Relaxed surfaces of ZnBe2Te3 (Imm2)

Miller indices refer to the conventional cell with roughly a = 4.1 Å, b = 12.3 Å, c = 5.8 Å. A slab's termination, or an adsorbate's site, needn't be the most stable one. Unless it was free, the lattice is the bulk crystal's, which may come from another functional.

A (010) slab (6 Be, 9 Te and 3 Zn atoms), relaxed in r2SCAN+rVV10 with the first 6 atoms held:
18
Lattice="4.0817 0 0 0 5.7982 0 0 0 30.5772" pbc="T T F"
Zn 2.041 2.887 13.259
Te 0 4.508 13.259
Be 0 0 15.329
Te 2.041 1.376 15.407
Te 0 4.275 17.24
Be 2.041 2.899 17.318
Te 2.041 1.767 6.935
Zn 0 0.424 7.637
Be 2.041 2.875 9.112
Te 0 4.259 9.295
Te 2.041 1.387 11.094
Be 0 0.001 11.202
Zn 0 -0.001 19.369
Te 2.041 1.623 19.401
Be 2.041 2.894 21.512
Te 0 4.269 21.522
Be 0 0.372 22.93
Te 2.041 1.476 23.506

A (100) slab (12 Be, 18 Te and 6 Zn atoms), relaxed in r2SCAN+rVV10:
36
Lattice="5.7982 0 0 0 12.2582 0 0 0 24.4642" pbc="T T F"
Te 4.506 6.129 6.865
Te 4.242 2.197 7.01
Te 4.242 10.061 7.01
Zn 5.445 0 7.583
Be 5.486 4.112 7.647
Be 5.486 8.146 7.647
Zn 3.02 6.129 9.039
Te 1.701 0 9.129
Be 2.989 2.081 9.109
Be 2.989 10.178 9.109
Te 1.468 4.003 9.224
Te 1.468 8.256 9.224
Zn 0.076 0 11.208
Te 4.349 2.148 11.183
Te 4.564 6.129 11.189
Te 4.349 10.11 11.183
Be 0.077 4.071 11.258
Be 0.077 8.187 11.258
Be 2.976 2.058 13.206
Be 2.976 10.2 13.206
Te 1.665 0 13.276
Te 1.45 3.981 13.282
Zn 2.976 6.129 13.256
Te 1.45 8.277 13.282
Te 4.367 2.126 15.241
Te 4.367 10.132 15.241
Te 4.6 6.129 15.335
Zn 0.121 0 15.425
Be 0.09 4.049 15.355
Be 0.09 8.21 15.355
Be 2.587 2.017 16.817
Be 2.587 10.242 16.817
Zn 2.546 6.129 16.881
Te 1.343 3.932 17.455
Te 1.343 8.326 17.455
Te 1.607 0 17.599

A (010) slab (6 Be, 9 Te and 3 Zn atoms), relaxed in r2SCAN+rVV10:
18
Lattice="4.0817 0 0 0 5.7982 0 0 0 30.8147" pbc="T T F"
Te 0 4.309 6.973
Be 2.041 3.27 7.673
Zn 0 5.703 9.202
Te 2.041 1.539 9.298
Be 2.041 2.845 11.37
Te 0 4.229 11.411
Te 2.041 1.322 13.267
Be 0 5.745 13.331
Zn 2.041 2.837 15.407
Te 0 4.456 15.407
Te 2.041 1.322 17.548
Be 0 5.745 17.483
Be 2.041 2.845 19.445
Te 0 4.229 19.404
Te 2.041 1.539 21.517
Zn 0 5.703 21.613
Be 2.041 3.27 23.142
Te 0 4.309 23.842

A (132) slab (10 Be, 15 Te and 5 Zn atoms), relaxed in r2SCAN+rVV10 with the first 6 atoms held:
30
Lattice="7.0806 0 0 0.0211 10.013 0 0 0 22.6603" pbc="T T F"
Te 1.118 4.192 11.222
Te 6.013 0.854 11.327
Be 5.921 3.315 11.34
Be 1.161 6.653 11.313
Zn 3.556 9.998 11.318
Te 3.481 7.396 11.438
Te 3.531 7.539 7.002
Te 5.96 0.565 7.116
Te 1.404 4.214 7.103
Zn 6.277 3.04 7.689
Be 1.536 6.504 7.74
Be 3.83 9.778 7.729
Te 2.285 0.889 9.176
Be 2.326 3.358 9.208
Zn 4.688 6.683 9.205
Be 7.095 10.011 9.23
Te 0.096 7.555 9.306
Te 4.652 4.071 9.387
Te 7.01 7.529 13.246
Te 4.801 4.184 13.37
Be 4.735 6.653 13.436
Be 7.062 9.98 13.395
Te 2.275 0.748 13.483
Zn 2.279 3.375 13.484
Be 6.199 3.065 14.929
Be 3.896 9.727 14.89
Zn 1.486 6.438 14.987
Te 5.938 0.749 15.442
Te 3.783 7.448 15.551
Te 1.12 4.025 15.764
